Relaxed surfaces of Si5C2N4 (P31m)

Miller indices refer to the conventional cell with roughly a = 5.2 Å, c = 5.0 Å. A slab's termination, or an adsorbate's site, needn't be the most stable one. Unless it was free, the lattice is the bulk crystal's, which may come from another functional.

A (10-10) slab (12 C, 24 N and 30 Si atoms), relaxed in r2SCAN with the first 28 atoms held:
66
Lattice="4.9197 0 0 0 10.5031 0 0 0 27.3639" pbc="T T F"
N 1.72 0.49 11.408
Si 0.017 0.882 11.408
N 4.671 2.626 11.408
N 1.72 5.742 11.408
Si 0.017 6.133 11.408
N 4.671 7.877 11.408
Si 2.373 0 12.924
C 4.231 0 12.924
Si 0.017 3.498 12.918
Si 2.373 5.252 12.924
C 4.231 5.252 12.924
Si 0.017 8.749 12.918
N 1.72 3.693 13.257
N 1.72 8.945 13.257
N 1.72 1.068 14.107
N 1.72 6.319 14.107
Si 0.017 0.872 14.446
Si 2.373 2.626 14.44
C 4.231 2.626 14.44
Si 0.017 6.124 14.446
Si 2.373 7.877 14.44
C 4.231 7.877 14.44
N 4.671 0 15.956
N 1.72 3.116 15.956
Si 0.017 3.508 15.956
N 4.671 5.252 15.956
N 1.72 8.368 15.956
Si 0.017 8.759 15.956
N 1.68 8.28 6.688
Si 0.255 8.989 7.038
N 4.588 10.486 6.95
Si 2.336 7.923 8.167
Si 4.865 0.889 8.301
C 4.191 7.893 8.314
C 4.202 2.584 8.452
Si 0.031 6.304 8.619
N 1.671 1.067 8.719
Si 2.511 2.502 8.716
N 1.707 6.314 8.669
N 1.692 3.727 9.521
N 1.703 8.913 9.501
Si 4.904 3.458 9.843
C 4.211 5.244 9.9
Si 2.36 5.263 9.887
Si 0.004 8.789 9.901
Si 2.364 10.463 9.882
C 4.213 10.497 9.926
C 4.214 2.62 17.439
Si 0.004 0.91 17.462
Si 2.364 2.585 17.481
Si 4.905 6.086 17.522
Si 2.361 7.889 17.477
C 4.212 7.87 17.464
N 1.693 6.352 17.842
N 1.703 1.036 17.863
N 1.672 3.693 18.644
Si 2.511 5.128 18.647
Si 0.032 8.931 18.745
N 1.707 8.94 18.695
C 4.202 5.209 18.911
C 4.191 0.016 19.051
Si 4.865 3.514 19.062
Si 2.336 0.047 19.198
Si 0.256 1.111 20.326
N 4.589 2.609 20.414
N 1.68 0.403 20.677

A (10-10) slab (12 C, 24 N and 30 Si atoms), relaxed in r2SCAN:
66
Lattice="5.2516 0 0 0 9.8394 0 0 0 27.3639" pbc="T T F"
N 3.081 3.238 6.735
N 5.173 5.381 6.983
Si 3.705 4.687 7.069
Si 2.611 2.574 8.199
Si 0.82 4.911 8.293
C 2.625 0.762 8.385
C 2.587 5.587 8.392
Si 1.093 0.026 8.637
N 1.053 3.22 8.666
Si 2.531 7.319 8.667
N 1.06 8.145 8.691
N 3.671 3.186 9.528
N 3.709 8.154 9.468
Si 3.489 0.063 9.804
Si 0 2.588 9.845
C 5.234 0.712 9.908
Si 3.501 4.856 9.917
C 5.245 5.603 9.934
Si 5.218 7.427 9.898
N 2.637 0.203 11.382
N 0.479 3.198 11.397
Si 0.874 4.898 11.418
N 2.621 5.162 11.422
N 0.461 8.122 11.387
Si 0.89 9.825 11.428
C 5.249 0.685 12.92
Si 0.002 2.545 12.912
Si 3.499 4.9 12.925
C 0.003 5.599 12.946
Si 0 7.452 12.925
Si 3.498 9.807 12.901
N 3.702 3.2 13.278
N 3.697 8.106 13.26
N 1.071 3.186 14.104
N 1.076 8.12 14.086
C 2.629 0.68 14.418
Si 2.625 2.533 14.439
C 2.623 5.605 14.444
Si 0.874 9.819 14.439
Si 0.872 4.887 14.463
Si 2.627 7.464 14.452
N 5.247 0.242 15.942
Si 3.515 4.905 15.936
Si 3.5 9.818 15.946
N 3.087 3.203 15.977
N 0.011 5.123 15.982
N 3.105 8.118 15.967
C 2.619 0.683 17.43
Si 0.875 9.776 17.447
Si 2.592 2.508 17.465
C 2.608 5.632 17.455
Si 2.626 7.508 17.519
Si 0.863 4.982 17.56
N 1.045 8.106 17.836
N 1.083 3.234 17.896
Si 5.157 2.399 18.697
N 3.686 3.225 18.673
Si 3.719 4.946 18.727
N 3.679 8.139 18.698
C 5.213 0.668 18.972
C 5.25 5.681 18.979
Si 3.446 9.831 19.071
Si 5.237 7.493 19.165
Si 1.079 9.607 20.294
N 2.547 0.461 20.381
N 0.455 8.157 20.629

A (10-10) slab (6 C, 12 N and 15 Si atoms), relaxed in r2SCAN with the first 11 atoms held:
33
Lattice="4.9197 0 0 0 5.2516 0 0 0 25.8537" pbc="T T F"
N 1.72 0.49 11.408
Si 0.017 0.882 11.408
N 4.671 2.626 11.408
Si 2.373 0 12.924
C 4.231 0 12.924
Si 0.017 3.498 12.918
N 1.72 3.693 13.257
N 1.72 1.068 14.107
Si 0.017 0.872 14.446
Si 2.373 2.626 14.44
C 4.231 2.626 14.44
N 1.7 3.08 6.754
N 4.656 5.209 6.966
Si 0.188 3.644 7.099
Si 4.918 0.872 8.349
Si 2.36 2.63 8.261
C 4.211 2.61 8.37
N 1.707 1.093 8.718
N 1.714 3.702 9.518
Si 2.376 0.007 9.87
C 4.226 0.012 9.93
Si 0.006 3.51 9.882
Si 0.005 3.503 15.938
N 1.713 3.103 15.988
N 4.693 5.246 15.97
C 4.213 2.588 17.441
Si 4.891 0.853 17.497
Si 2.369 2.596 17.477
N 1.676 1.068 17.872
N 1.692 3.645 18.719
Si 2.498 5.12 18.668
Si 4.873 3.528 18.95
C 4.194 5.192 18.899

A (11-20) slab (8 C, 16 N and 20 Si atoms), relaxed in r2SCAN with the first 22 atoms held:
44
Lattice="4.9197 0 0 0 9.096 0 0 0 22.665" pbc="T T F"
N 1.72 1.849 9.486
N 1.72 7.247 9.486
Si 0.017 1.51 9.681
Si 0.017 4.548 9.672
Si 0.017 7.586 9.681
N 1.72 4.548 10.063
N 4.671 0 10.553
Si 2.373 3.032 10.553
C 4.231 3.032 10.553
Si 2.373 6.064 10.553
C 4.231 6.064 10.553
N 1.72 2.699 12.112
N 1.72 6.397 12.112
Si 0.017 0 12.297
Si 0.017 3.038 12.307
Si 0.017 6.058 12.307
N 1.72 0 12.689
Si 2.373 1.516 13.179
C 4.231 1.516 13.179
N 4.671 4.548 13.179
Si 2.373 7.58 13.179
C 4.231 7.58 13.179
N 1.752 2.732 6.753
N 1.752 6.364 6.753
Si 0.047 0 7.157
Si 0.266 3.024 7.3
Si 0.266 6.072 7.3
N 1.739 0 7.417
Si 2.355 1.592 7.846
Si 2.355 7.504 7.846
C 4.219 1.554 7.9
N 4.657 4.548 7.893
C 4.219 7.542 7.9
N 1.675 1.858 14.745
N 1.675 7.238 14.745
Si 4.878 1.472 14.993
Si 4.86 4.548 15.034
Si 4.878 7.624 14.993
Si 2.488 3.083 15.53
N 1.644 4.548 15.53
Si 2.488 6.013 15.53
N 4.616 0 15.693
C 4.188 3.01 15.692
C 4.188 6.086 15.692

A (0001) slab (6 C, 12 N and 15 Si atoms), relaxed in r2SCAN with the first 11 atoms held:
33
Lattice="5.2516 0 0 -2.6258 4.548 0 0 0 26.6211" pbc="T T F"
C 2.626 1.516 11.78
C 0 3.032 11.78
N 0 0 12.22
Si 1.744 0 12.485
Si -0.872 1.51 12.485
Si 1.754 3.038 12.485
N 2.135 0 14.188
N -1.068 1.849 14.188
N 1.558 2.699 14.188
Si 2.626 1.516 14.841
Si 0 3.032 14.841
C 2.626 1.516 7.048
C 0 3.032 7.048
N 0 0 7.265
Si 1.728 0 7.534
Si -0.864 1.496 7.534
Si 1.762 3.052 7.534
N 2.076 0 9.297
N -1.038 1.798 9.297
N 1.588 2.75 9.297
Si 2.626 1.516 9.908
Si 0 3.032 9.908
C 2.626 1.516 16.709
C 0 3.032 16.709
N 0 0 17.116
Si 1.736 0 17.397
Si -0.868 1.504 17.397
Si 1.758 3.044 17.397
N 2.11 0 19.115
N -1.055 1.828 19.115
N 1.571 2.72 19.115
Si 2.626 1.516 19.785
Si 0 3.032 19.785

A (21-30) slab (12 C, 24 N and 30 Si atoms), relaxed in r2SCAN with the first 24 atoms held:
66
Lattice="4.9197 0 0 0 13.8943 0 0 0 24.0404" pbc="T T F"
N 4.671 0.992 10.304
Si 0.017 10.254 10.298
N 1.72 7.569 10.626
N 1.72 10.328 10.682
Si 0.017 7.273 10.882
Si 2.373 11.909 10.877
C 4.231 11.909 10.877
N 1.72 3.937 11.324
Si 0.017 4.307 11.453
Si 2.373 8.932 11.45
C 4.231 8.932 11.45
Si 0.017 1.322 12.017
N 4.671 5.955 12.023
N 1.72 12.531 12.345
N 1.72 1.396 12.401
Si 2.373 2.977 12.596
C 4.231 2.977 12.596
Si 0.017 12.235 12.601
N 1.72 8.899 13.043
Si 2.373 0 13.169
C 4.231 0 13.169
Si 0.017 9.269 13.172
Si 0.017 6.284 13.736
N 4.671 10.917 13.742
Si 4.916 0.336 6.985
N 1.735 11.425 7.009
N 1.717 0.347 7.172
C 4.209 1.876 7.53
Si 0.268 11.262 7.663
Si 2.513 1.713 7.755
N 1.751 7.918 7.764
Si 2.361 12.718 7.88
C 4.218 12.795 7.981
Si 0.266 8.299 8.258
N 4.662 9.902 8.558
Si 0.026 5.318 8.69
N 1.698 2.64 8.865
N 1.728 5.376 8.937
Si 4.913 2.312 9.148
Si 2.353 7.018 9.061
C 4.214 6.984 9.122
N 1.715 12.82 9.523
C 4.221 3.961 9.728
Si 2.374 3.99 9.755
Si 0.021 13.234 9.757
N 1.717 3.609 14.04
N 1.721 6.328 14.128
Si 2.376 7.898 14.31
C 4.222 7.935 14.25
Si 0.026 3.273 14.374
N 1.669 13.847 14.766
Si 4.872 0.376 14.942
C 4.225 4.937 14.866
Si 2.375 4.904 14.983
N 4.57 1.963 15.303
Si 4.853 11.271 15.569
N 1.667 8.566 15.769
Si 2.485 12.799 15.777
C 4.183 12.905 15.927
N 1.639 11.359 16.048
Si 4.864 8.258 16.063
Si 2.479 9.917 16.313
Si 0.202 5.505 16.407
N 1.702 4.833 16.545
C 4.177 9.878 16.49
N 4.646 6.926 17.05

A (21-31) slab (14 C, 28 N and 35 Si atoms), relaxed in r2SCAN with the first 30 atoms held:
77
Lattice="7.196 0 0 2.3853 10.0623 0 0 0 24.8509" pbc="T T F"
Si 4.126 5.664 10.346
N 4.471 9.446 10.563
Si 5.101 2.91 10.657
Si 2.21 3.377 10.887
N 3.794 4.053 10.856
N 5.71 6.038 10.909
C 2.856 6.873 10.959
Si 3.178 0.62 11.189
C 8.136 4.587 11.5
Si 3.654 8.404 11.728
N 2.299 1.967 11.872
Si 7.959 8.866 11.969
N 5.919 2.587 12.186
Si 1.738 6.113 12.279
Si 6.043 6.58 12.51
N 7.626 7.255 12.478
N 2.347 9.241 12.532
C 4.303 0.014 12.582
Si 7.01 3.823 12.812
C 4.772 7.789 13.123
Si 5.101 1.545 13.351
N 6.131 5.17 13.495
Si 2.21 2.007 13.592
N 2.555 5.789 13.809
Si 5.57 9.315 13.902
N 1.878 0.396 14.101
Si 2.679 9.782 14.132
N 3.794 2.381 14.155
C 0.94 3.216 14.204
Si 3.647 7.025 14.435
N 6.356 5.026 6.858
Si 8.718 8.312 6.913
N 5.696 7.662 7.297
N 4.215 2.995 7.407
Si 7.061 6.404 7.383
Si 6.006 9.335 7.392
N 7.669 9.542 7.598
C 2.491 0.477 7.799
Si 5.243 4.216 7.817
Si 4.25 7.077 7.914
C 2.879 8.192 8.256
Si 3.302 2.044 8.389
N 4.249 5.591 8.6
N 7.814 6.279 8.99
Si 3.701 9.803 8.956
N 7.152 0.861 9.08
Si 7.506 2.484 9.059
Si 5.562 0.186 9.231
N 1.913 2.855 9.236
C 6.257 3.688 9.402
Si 8.927 7.463 9.607
C 4.323 1.377 9.894
Si 7.028 5.209 10.132
N 8.093 8.854 10.224
C 6.227 0.904 14.765
Si 1.774 4.692 14.932
Si 6.088 5.174 15.22
N 2.795 8.35 15.16
N 6.304 9.061 15.379
Si 7.004 2.43 15.587
N 5.682 3.593 15.707
Si 4.146 2.78 15.834
N 7.702 5.5 15.841
C 4.909 6.45 15.82
Si 5.039 0.149 16.118
C 2.901 4.081 16.352
Si 5.568 8.133 16.677
N 4.292 1.459 16.84
Si 3.671 5.627 16.816
Si 2.801 8.367 16.963
N 0.602 2.358 17.06
C 8.187 8.839 17.225
Si 8.099 6.158 17.435
Si 1.358 3.734 17.455
N 2.554 6.658 17.456
C 7.278 7.847 17.479
N 4.3 8.789 17.524

A (11-21) slab (10 C, 20 N and 25 Si atoms), relaxed in r2SCAN with the first 22 atoms held:
55
Lattice="7.196 0 0 1.4472 7.049 0 0 0 25.0951" pbc="T T F"
Si 5.574 2.589 10.411
Si 3.657 4.939 10.411
N 5.241 4.274 10.536
N 7.157 2.355 11.045
N 3.746 6.538 11.045
C 4.303 1.553 11.286
C 2.387 3.903 11.286
N 7.366 6.007 11.493
Si 5.101 0.24 12.387
Si 3.185 2.597 12.396
Si 1.261 4.949 12.387
Si 7.49 2.196 12.727
Si 3.657 6.895 12.727
N 1.878 1.531 12.852
N 7.579 3.795 13.361
N 5.241 6.661 13.361
C 6.22 1.16 13.602
C 2.387 5.859 13.602
N 4.002 3.264 13.809
Si 5.094 2.206 14.703
Si 3.185 4.546 14.703
Si 8.465 6.903 14.712
N 5.6 4.567 6.935
Si 1.457 1.188 7.532
Si 6.602 3.446 7.659
Si 4.703 5.774 7.659
N 8.589 7.005 7.869
Si 5.687 0.613 8.4
Si 1.744 5.447 8.4
N 5.701 2.242 8.682
N 3.343 5.134 8.682
C 7.71 4.307 9.012
C 5.77 6.686 9.012
N 2.06 1.68 9.176
Si 3.159 0.668 10.089
Si 1.289 2.961 10.089
Si 6.537 5.331 10.108
Si 7.551 4.154 15.071
N 7.142 5.824 15.107
Si 5.587 6.561 15.071
N 4.227 1.103 15.706
N 1.93 3.919 15.706
C 6.31 3.101 15.92
C 4.307 5.558 15.92
N 0.526 0.429 16.098
Si 5.065 4.13 16.732
Si 6.989 1.652 17.146
Si 3.024 6.514 17.146
Si 4.192 1.49 17.48
N 3.962 3.231 17.545
Si 2.303 3.806 17.48
C 2.382 1.059 17.853
C 1.517 2.121 17.853
N 5.704 1.145 18.076
N 2.269 5.357 18.076
